Relaxed structures: P4/mbm Mo3B2(110) on P42/nmc HfO2(100)

2 cells of Mo3B2(110) on 3 of HfO2(100), with [001] along [011]; the film is strained by +3.7% and −0.6% in the plane and −1.1% along its normal. The learned potential PET-MAD placed the film on the substrate, for up to three pairs of terminations. DFT then relaxed up to 6 Å on each side of the interface, with the rest of the substrate held and the rest of the film rigid, and the same atoms of each slab alone.

The interface (24 B, 33 Hf, 36 Mo and 66 O atoms), relaxed in r2SCAN+rVV10:
159
Lattice="3.5642 5.1523 0 -7.1284 5.1523 0 0 0 44.8" pbc="T T F"
O -1.783 3.343 6.719
O 1.781 3.343 6.719
O -5.347 6.063 6.653
O -1.782 6.063 6.653
O 1.782 6.063 6.653
O -1.783 8.495 6.719
Hf -0.001 2.046 6.993
Hf -3.565 7.199 6.993
Hf -0.001 7.199 6.993
Hf -5.346 4.676 8.258
Hf -1.782 4.676 8.258
Hf 1.782 4.676 8.258
O 0.001 0.693 8.505
O -3.563 5.846 8.505
O 0.001 5.846 8.505
O -3.565 3.313 8.552
O -0.001 3.313 8.552
O -3.565 8.465 8.552
O -5.348 4.135 10.318
O -1.784 4.135 10.318
O 1.78 4.135 10.318
O -1.782 1.568 10.474
Hf 0.002 2.522 10.485
O -5.346 6.72 10.474
O -1.782 6.72 10.474
Hf -3.562 7.675 10.485
Hf 0.002 7.675 10.485
O 0 1.038 12.158
O -3.564 3.615 12.158
O 0 3.614 12.158
Hf -5.346 5.152 12.158
Hf -1.782 5.152 12.158
Hf 1.782 5.152 12.158
O -3.564 6.191 12.158
O 0 6.191 12.158
O -3.564 8.767 12.158
O -1.782 1.538 13.94
Hf -3.564 2.576 13.94
Hf 0 2.576 13.94
O -5.346 4.114 13.94
O -1.782 4.114 13.94
O 1.782 4.114 13.94
O -5.346 6.69 13.94
O -1.782 6.69 13.94
Hf -3.564 7.728 13.94
O 0 1.038 15.722
O -3.564 3.615 15.722
O 0 3.614 15.722
Hf -5.346 5.152 15.722
Hf -1.782 5.152 15.722
Hf 1.782 5.152 15.722
O -3.564 6.191 15.722
O 0 6.191 15.722
O -3.564 8.767 15.722
O -1.782 1.538 17.504
Hf -3.564 2.576 17.504
Hf 0 2.576 17.504
O -5.346 4.114 17.504
O -1.782 4.114 17.504
O 1.782 4.114 17.504
O -5.346 6.69 17.504
O -1.782 6.69 17.504
Hf -3.564 7.728 17.504
O 0 1.038 19.286
O -3.564 3.615 19.286
O 0 3.614 19.286
Hf -5.346 5.152 19.286
Hf -1.782 5.152 19.286
Hf 1.782 5.152 19.286
O -3.564 6.191 19.286
O 0 6.191 19.286
O -3.564 8.767 19.286
O -5.364 6.762 20.903
O -1.769 6.712 21.04
Hf -3.574 7.641 20.985
Hf -0.009 7.719 20.993
O -1.751 1.523 21.11
Hf 0.001 2.598 21.098
O -1.838 4.147 21.078
O 1.673 4.111 21.138
O -5.191 4.181 21.081
O -3.389 8.765 22.717
O 0.049 5.902 22.831
O -3.629 6.135 22.814
O 0.238 0.988 22.899
O -3.597 3.49 22.886
Hf 2.002 5.128 22.879
O -0.506 3.339 23.039
Hf -1.808 4.912 23.038
Hf -5.273 4.901 23.069
O 1.767 3.649 24.228
Hf 0.168 7.299 24.393
Hf -3.594 7.602 24.394
O -1.772 6.489 24.512
O -1.647 1.23 24.646
Hf 0.236 2.337 24.713
O -5.172 6.371 24.889
O -2.021 9.036 24.902
O -2.273 3.899 24.974
Mo -3.666 3.955 26.616
Mo -1.776 6.438 26.64
Mo -1.045 3.868 26.947
Mo -4.589 6.455 27
Mo -2.72 9.072 26.973
Mo 0.871 6.403 27.076
Mo 1.69 3.876 27.745
Mo -0.101 1.344 27.801
B -2.774 5.203 28.228
B -0.964 7.771 28.216
Mo -2.435 3.031 29.129
B -0.022 3.218 29.108
Mo -4.915 4.802 29.143
B 1.767 5.745 29.145
B -5.488 7.172 29.123
Mo -3.109 7.365 29.111
B -3.723 9.726 29.111
Mo -0.624 5.584 29.156
B -2.771 5.191 30.09
B -0.973 7.762 30.093
Mo -0.086 1.316 30.589
Mo 1.701 3.886 30.587
Mo -0.973 3.881 31.239
Mo -4.546 6.478 31.24
Mo 0.818 6.466 31.237
Mo -2.765 9.051 31.237
Mo -3.651 3.896 31.884
Mo -1.869 6.472 31.884
B 0.804 2.606 32.383
B 2.587 5.182 32.383
Mo -1.309 2.185 33.331
B -1.949 4.598 33.331
Mo 0.473 4.761 33.331
Mo -5.995 5.605 33.331
B -3.574 5.768 33.331
B -0.166 7.174 33.331
Mo -4.213 8.181 33.331
B -1.791 8.344 33.331
B 0.805 2.606 34.271
B 2.587 5.183 34.271
Mo -3.654 3.896 34.787
Mo -1.872 6.472 34.787
Mo -0.977 3.892 35.428
Mo -4.544 6.473 35.43
Mo 0.806 6.468 35.428
Mo -2.762 9.049 35.43
Mo -0.088 1.317 36.116
Mo 1.694 3.893 36.116
B -2.762 5.181 36.49
B -0.98 7.757 36.49
B 0.026 3.155 37.43
B 1.809 5.731 37.43
B -5.552 7.207 37.435
B -3.77 9.784 37.435
Mo -2.435 3.027 37.48
Mo -4.874 4.76 37.483
Mo -0.653 5.603 37.48
Mo -3.092 7.336 37.483
B -2.761 5.182 38.196
B -0.979 7.758 38.196

The strained slab of P4/mbm Mo3B2(110) alone (24 B and 36 Mo atoms), relaxed in r2SCAN+rVV10:
60
Lattice="3.5642 5.1523 0 -7.1284 5.1523 0 0 0 25.6" pbc="T T F"
Mo -3.642 3.875 7.028
Mo -1.86 6.451 7.028
Mo -1.018 3.91 7.4
Mo -4.483 6.416 7.4
Mo 0.764 6.486 7.4
Mo -2.701 8.992 7.4
Mo -0.077 1.298 8.149
Mo 1.705 3.874 8.149
B -2.751 5.163 8.626
B -0.969 7.739 8.626
Mo -2.384 2.976 9.508
B 0.004 3.165 9.486
Mo -4.9 4.773 9.508
Mo -0.602 5.552 9.508
B 1.787 5.741 9.486
B -5.506 7.16 9.486
Mo -3.118 7.349 9.508
B -3.724 9.736 9.486
B -2.751 5.163 10.467
B -0.969 7.739 10.467
Mo -0.078 1.298 10.976
Mo 1.704 3.875 10.976
Mo -0.962 3.869 11.617
Mo 0.82 6.445 11.617
Mo -4.54 6.456 11.617
Mo -2.757 9.032 11.617
Mo -3.642 3.875 12.263
Mo -1.859 6.451 12.263
B 0.814 2.586 12.762
B 2.596 5.162 12.762
Mo -1.299 2.164 13.71
B -1.939 4.578 13.71
Mo 0.483 4.741 13.71
Mo -5.986 5.585 13.709
B -3.564 5.747 13.71
B -0.157 7.154 13.71
Mo -4.204 8.161 13.709
B -1.782 8.324 13.71
B 0.814 2.586 14.649
B 2.596 5.162 14.649
Mo -3.645 3.875 15.165
Mo -1.863 6.451 15.165
Mo -0.967 3.872 15.807
Mo 0.815 6.448 15.807
Mo -4.535 6.453 15.808
Mo -2.753 9.029 15.808
Mo -0.078 1.297 16.494
Mo 1.704 3.873 16.494
B -2.752 5.16 16.869
B -0.97 7.737 16.869
B 0.036 3.135 17.809
B 1.818 5.711 17.809
B -5.542 7.187 17.814
B -3.76 9.763 17.814
Mo -2.425 3.007 17.859
Mo -4.865 4.739 17.862
Mo -0.643 5.583 17.859
Mo -3.083 7.315 17.862
B -2.752 5.162 18.575
B -0.97 7.738 18.575

The interface (24 B, 33 Hf, 36 Mo and 66 O atoms), relaxed in r2SCAN+rVV10:
159
Lattice="3.5642 5.1523 0 -7.1284 5.1523 0 0 0 44.8" pbc="T T F"
O -5.347 6.063 6.996
O -1.782 6.063 6.996
O 1.782 6.063 6.996
O -1.783 3.343 7.061
O 1.781 3.343 7.061
O -1.783 8.495 7.061
Hf -0.001 2.046 7.336
Hf -3.565 7.199 7.336
Hf -0.001 7.199 7.336
Hf -5.346 4.676 8.6
Hf -1.782 4.676 8.6
Hf 1.782 4.676 8.6
O 0.001 0.693 8.848
O -3.563 5.846 8.848
O 0.001 5.846 8.848
O -3.565 3.313 8.895
O -0.001 3.313 8.895
O -3.565 8.465 8.895
O -5.348 4.135 10.661
O -1.784 4.135 10.661
O 1.78 4.135 10.661
O -1.782 1.568 10.817
Hf 0.002 2.522 10.827
O -5.346 6.72 10.817
O -1.782 6.72 10.817
Hf -3.562 7.675 10.827
Hf 0.002 7.675 10.827
O 0 1.038 12.5
O -3.564 3.615 12.5
O 0 3.614 12.5
Hf -5.346 5.152 12.5
Hf -1.782 5.152 12.5
Hf 1.782 5.152 12.5
O -3.564 6.191 12.5
O 0 6.191 12.5
O -3.564 8.767 12.5
O -1.782 1.538 14.282
Hf -3.564 2.576 14.282
Hf 0 2.576 14.282
O -5.346 4.114 14.282
O -1.782 4.114 14.282
O 1.782 4.114 14.282
O -5.346 6.69 14.282
O -1.782 6.69 14.282
Hf -3.564 7.728 14.282
O 0 1.038 16.064
O -3.564 3.615 16.064
O 0 3.614 16.064
Hf -5.346 5.152 16.064
Hf -1.782 5.152 16.064
Hf 1.782 5.152 16.064
O -3.564 6.191 16.064
O 0 6.191 16.064
O -3.564 8.767 16.064
O -1.782 1.538 17.847
Hf -3.564 2.576 17.847
Hf 0 2.576 17.847
O -5.346 4.114 17.847
O -1.782 4.114 17.847
O 1.782 4.114 17.847
O -5.346 6.69 17.847
O -1.782 6.69 17.847
Hf -3.564 7.728 17.847
O 0 1.038 19.629
O -3.564 3.615 19.629
O 0 3.614 19.629
Hf -5.346 5.152 19.629
Hf -1.782 5.152 19.629
Hf 1.782 5.152 19.629
O -3.564 6.191 19.629
O 0 6.191 19.629
O -3.564 8.767 19.629
O -1.768 1.599 21.274
O -5.345 6.742 21.291
Hf -3.569 7.689 21.325
Hf 0.013 2.528 21.357
Hf -3.537 2.6 21.431
O -5.361 4.14 21.422
O -1.882 4.11 21.442
O 1.829 4.151 21.453
O -1.743 6.659 21.479
O -3.616 5.97 23.132
O 0.002 0.986 23.198
O 0.014 3.613 23.186
Hf -1.607 5.179 23.162
O 0.251 6.112 23.205
O -3.547 8.667 23.163
O -3.888 3.389 23.346
Hf -5.354 4.835 23.439
Hf 1.891 4.947 23.379
O -1.691 6.607 24.639
Hf -3.532 7.366 24.719
Hf 0.073 2.43 24.842
O -1.954 3.901 24.846
O -5.361 6.39 24.965
O 1.866 3.792 25.128
Hf 0.15 7.435 25.074
O -1.596 1.321 25.246
O -2.232 9.021 25.324
B -2.398 4.402 26.168
B -0.848 5.056 26.745
Mo -5.293 6.416 27.11
Mo -3.476 9.033 27.063
Mo -4.363 3.862 27.332
Mo 0.978 3.863 27.358
Mo -2.61 6.317 27.447
Mo -0.864 1.208 27.478
Mo -1.693 3.723 28.283
Mo 0.005 6.37 28.253
B -6.199 5.124 28.698
B -4.405 7.713 28.679
B -1.801 1.897 29.629
Mo 0.569 2.143 29.59
B -3.482 3.142 29.572
B -0.023 4.502 29.636
Mo 2.335 4.721 29.589
Mo -4.055 5.516 29.577
B -1.671 5.666 29.613
Mo -2.294 8.116 29.597
B -4.404 7.688 30.544
B -6.199 5.109 30.55
Mo -1.744 3.806 31.076
Mo 0.035 6.398 31.054
Mo -0.847 1.235 31.723
Mo -4.414 3.816 31.706
Mo 0.941 3.815 31.717
Mo -2.635 6.396 31.702
Mo -5.303 6.393 32.362
Mo -3.521 8.969 32.362
B -2.63 2.527 32.861
B -0.848 5.103 32.861
B 0.129 0.53 33.808
Mo -0.519 2.946 33.775
B 1.911 3.107 33.808
B -5.391 4.526 33.808
Mo -2.961 4.689 33.776
Mo 1.263 5.522 33.775
B -3.609 7.102 33.808
Mo -1.179 7.265 33.776
B -2.629 2.528 34.751
B -0.847 5.104 34.751
Mo -5.306 6.394 35.251
Mo -3.524 8.97 35.251
Mo -0.82 1.223 35.92
Mo -4.442 3.833 35.918
Mo 0.962 3.799 35.92
Mo -2.66 6.409 35.918
Mo -1.74 3.817 36.579
Mo 0.042 6.393 36.579
B -6.196 5.106 37.15
B -4.414 7.682 37.15
Mo 0.476 2.222 37.841
Mo 2.258 4.798 37.841
Mo -3.96 5.41 37.837
Mo -2.177 7.986 37.837
B -1.833 1.958 37.903
B -3.432 3.098 37.9
B -0.051 4.534 37.903
B -1.65 5.675 37.9

The strained slab of P4/mbm Mo3B2(110) alone (24 B and 36 Mo atoms), relaxed in r2SCAN+rVV10:
60
Lattice="3.5642 5.1523 0 -7.1284 5.1523 0 0 0 25.6" pbc="T T F"
B -2.547 4.588 7.031
B -0.93 5.068 7.262
Mo -5.276 6.436 7.739
Mo -3.501 8.982 7.733
Mo -4.353 3.908 8.055
Mo 0.947 3.856 8.051
Mo -2.604 6.438 8.08
Mo -0.717 1.173 8.153
Mo 0.046 6.333 8.842
Mo -1.644 3.706 8.87
B -6.13 5.085 9.337
B -4.369 7.696 9.347
Mo 0.623 2.12 10.238
B -3.404 3.095 10.202
B 0.02 4.507 10.244
Mo 2.406 4.691 10.223
Mo -4.007 5.482 10.224
B -1.617 5.657 10.222
B -1.775 1.899 10.257
Mo -2.22 8.062 10.254
B -6.146 5.091 11.188
B -4.364 7.673 11.188
Mo -1.693 3.804 11.69
Mo 0.088 6.381 11.69
Mo -4.366 3.804 12.342
Mo -2.58 6.386 12.34
Mo -0.798 1.223 12.358
Mo 0.985 3.805 12.351
Mo -5.254 6.382 12.996
Mo -3.471 8.958 12.996
B -2.58 2.517 13.495
B -0.798 5.093 13.495
B 0.179 0.52 14.442
Mo -0.47 2.935 14.409
B 1.961 3.096 14.442
B -5.341 4.515 14.442
Mo -2.912 4.678 14.41
Mo 1.312 5.512 14.409
B -3.559 7.091 14.442
Mo -1.13 7.254 14.41
B -2.58 2.517 15.385
B -0.798 5.093 15.385
Mo -5.256 6.383 15.885
Mo -3.474 8.959 15.885
Mo -0.771 1.212 16.554
Mo -4.392 3.822 16.552
Mo 1.012 3.789 16.554
Mo -2.61 6.398 16.552
Mo -1.69 3.806 17.213
Mo 0.092 6.382 17.213
B -6.146 5.095 17.784
B -4.364 7.671 17.784
B -1.783 1.947 18.537
Mo 0.525 2.211 18.475
B -3.382 3.088 18.534
B -0.001 4.524 18.537
Mo 2.308 4.787 18.475
Mo -3.91 5.399 18.471
B -1.6 5.664 18.534
Mo -2.128 7.975 18.471

The interface (24 B, 33 Hf, 36 Mo and 66 O atoms), relaxed in r2SCAN+rVV10:
159
Lattice="3.5642 5.1523 0 -7.1284 5.1523 0 0 0 44.8" pbc="T T F"
O -5.347 6.063 6.795
O -1.782 6.063 6.795
O 1.782 6.063 6.795
O -1.783 3.343 6.86
O 1.781 3.343 6.86
O -1.783 8.495 6.86
Hf -0.001 2.046 7.135
Hf -3.565 7.199 7.135
Hf -0.001 7.199 7.135
Hf -5.346 4.676 8.4
Hf -1.782 4.676 8.4
Hf 1.782 4.676 8.4
O 0.001 0.693 8.647
O -3.563 5.846 8.647
O 0.001 5.846 8.647
O -3.565 3.313 8.694
O -0.001 3.313 8.694
O -3.565 8.465 8.694
O -5.348 4.135 10.46
O -1.784 4.135 10.46
O 1.78 4.135 10.46
O -1.782 1.568 10.616
Hf 0.002 2.522 10.627
O -5.346 6.72 10.616
O -1.782 6.72 10.616
Hf -3.562 7.675 10.627
Hf 0.002 7.675 10.627
O 0 1.038 12.3
O -3.564 3.615 12.3
O 0 3.614 12.3
Hf -5.346 5.152 12.3
Hf -1.782 5.152 12.3
Hf 1.782 5.152 12.3
O -3.564 6.191 12.3
O 0 6.191 12.3
O -3.564 8.767 12.3
O -1.782 1.538 14.082
Hf -3.564 2.576 14.082
Hf 0 2.576 14.082
O -5.346 4.114 14.082
O -1.782 4.114 14.082
O 1.782 4.114 14.082
O -5.346 6.69 14.082
O -1.782 6.69 14.082
Hf -3.564 7.728 14.082
O 0 1.038 15.864
O -3.564 3.615 15.864
O 0 3.614 15.864
Hf -5.346 5.152 15.864
Hf -1.782 5.152 15.864
Hf 1.782 5.152 15.864
O -3.564 6.191 15.864
O 0 6.191 15.864
O -3.564 8.767 15.864
O -1.782 1.538 17.646
Hf -3.564 2.576 17.646
Hf 0 2.576 17.646
O -5.346 4.114 17.646
O -1.782 4.114 17.646
O 1.782 4.114 17.646
O -5.346 6.69 17.646
O -1.782 6.69 17.646
Hf -3.564 7.728 17.646
O 0 1.038 19.428
O -3.564 3.615 19.428
O 0 3.614 19.428
Hf -5.346 5.152 19.428
Hf -1.782 5.152 19.428
Hf 1.782 5.152 19.428
O -3.564 6.191 19.428
O 0 6.191 19.428
O -3.564 8.767 19.428
O -1.807 1.685 20.979
Hf -0.047 7.643 21.136
Hf -3.594 7.735 21.148
O -5.351 4.11 21.182
O -5.326 6.697 21.237
Hf -0.041 2.627 21.278
O -1.539 4.216 21.285
O 1.714 4.155 21.3
O -1.854 6.68 21.279
O -0.098 0.94 22.674
O -3.462 3.62 22.834
Hf -5.5 5.153 22.922
O 0.054 6.153 22.925
O -3.488 8.717 22.946
Hf -1.78 5.12 23.121
O -3.661 6.102 23.1
Hf 1.846 5.01 23.261
O 0.01 3.633 23.381
Hf 0.073 7.658 24.476
O -1.734 1.496 24.59
Hf -3.743 7.504 24.595
O -1.702 6.712 24.703
O -5.157 4.13 24.787
O -5.728 6.772 24.835
O -2.13 4.066 24.969
O 2.466 4.114 25.042
Hf -0.331 2.765 25.239
B -5.29 4.189 26.167
B -3.491 6.683 26.693
Mo -2.996 4.455 27.091
Mo -5.6 6.383 27.068
Mo -1.409 7.076 27.119
Mo -3.907 9.008 27.137
B -2.45 2.099 27.241
B -0.604 4.682 27.238
B -0.915 1.046 27.264
B 0.843 3.636 27.286
B -5.24 4.151 28.005
B -3.491 6.744 28.301
Mo -0.784 2.861 28.706
Mo 0.983 5.458 28.657
Mo 0.111 0.284 29.235
Mo -3.471 2.873 29.212
Mo -1.68 5.415 29.228
Mo 1.869 2.885 29.254
Mo -4.375 5.421 29.908
Mo -2.555 8.031 29.91
B -1.683 1.579 30.444
B 0.097 4.154 30.44
Mo 0.459 1.967 31.381
B -4.435 3.575 31.356
Mo -2.029 3.741 31.369
Mo 2.226 4.57 31.361
B -6.054 4.723 31.359
B -2.672 6.161 31.351
Mo -0.251 6.333 31.374
B -4.253 7.291 31.358
B -1.681 1.576 32.318
B 0.101 4.152 32.318
Mo -4.356 5.44 32.818
Mo -2.574 8.016 32.818
Mo 0.094 0.297 33.456
Mo -3.457 2.856 33.456
Mo 1.876 2.873 33.456
Mo -1.675 5.432 33.456
Mo -0.79 2.864 34.103
Mo 0.992 5.441 34.103
B -5.248 4.151 34.614
B -3.465 6.727 34.614
B -0.878 0.996 35.577
B -2.489 2.154 35.576
B 0.904 3.573 35.577
Mo -3.087 4.53 35.574
B -0.707 4.73 35.576
Mo -5.627 6.351 35.575
Mo -1.305 7.106 35.574
Mo -3.845 8.927 35.575
B -5.247 4.15 36.467
B -3.465 6.726 36.467
Mo -0.791 2.863 36.923
Mo 0.991 5.439 36.923
Mo 0.126 0.266 37.656
Mo 1.908 2.842 37.656
Mo -3.492 2.888 37.654
Mo -1.71 5.464 37.654
Mo -4.362 5.444 38.056
Mo -2.579 8.02 38.056

The strained slab of P4/mbm Mo3B2(110) alone (24 B and 36 Mo atoms), relaxed in r2SCAN+rVV10:
60
Lattice="3.5642 5.1523 0 -7.1284 5.1523 0 0 0 25.6" pbc="T T F"
B -5.239 4.161 6.999
B -3.457 6.737 6.999
Mo -3.124 4.586 7.692
Mo -5.572 6.312 7.691
Mo -1.342 7.162 7.692
Mo -3.79 8.888 7.691
B -0.91 1.048 7.751
B -2.44 2.121 7.751
B 0.872 3.624 7.751
B -0.658 4.697 7.751
B -5.239 4.161 8.715
B -3.457 6.737 8.715
Mo -0.784 2.873 9.131
Mo 0.998 5.449 9.131
Mo 0.097 0.303 9.767
Mo -3.446 2.866 9.768
Mo 1.879 2.88 9.767
Mo -1.664 5.442 9.768
Mo -4.348 5.449 10.413
Mo -2.566 8.025 10.413
B -1.675 1.585 10.939
B 0.108 4.161 10.939
Mo 0.446 1.989 11.883
B -4.438 3.591 11.878
Mo -2.013 3.756 11.883
Mo 2.228 4.565 11.883
B -6.04 4.73 11.878
B -2.656 6.167 11.878
Mo -0.231 6.333 11.883
B -4.258 7.307 11.878
B -1.674 1.585 12.837
B 0.108 4.161 12.837
Mo -4.349 5.449 13.336
Mo -2.567 8.025 13.336
Mo 0.101 0.305 13.974
Mo -3.45 2.864 13.974
Mo 1.883 2.882 13.974
Mo -1.668 5.44 13.974
Mo -0.783 2.873 14.622
Mo 0.999 5.449 14.622
B -5.24 4.16 15.133
B -3.458 6.736 15.133
B -0.871 1.005 16.095
B -2.482 2.163 16.095
B 0.911 3.581 16.095
Mo -3.08 4.539 16.093
B -0.7 4.739 16.095
Mo -5.62 6.36 16.094
Mo -1.298 7.115 16.093
Mo -3.838 8.936 16.094
B -5.24 4.159 16.985
B -3.457 6.735 16.985
Mo -0.784 2.872 17.442
Mo 0.998 5.448 17.442
Mo 0.133 0.275 18.175
Mo -3.485 2.896 18.173
Mo 1.915 2.851 18.175
Mo -1.703 5.472 18.173
Mo -4.354 5.453 18.575
Mo -2.572 8.029 18.575
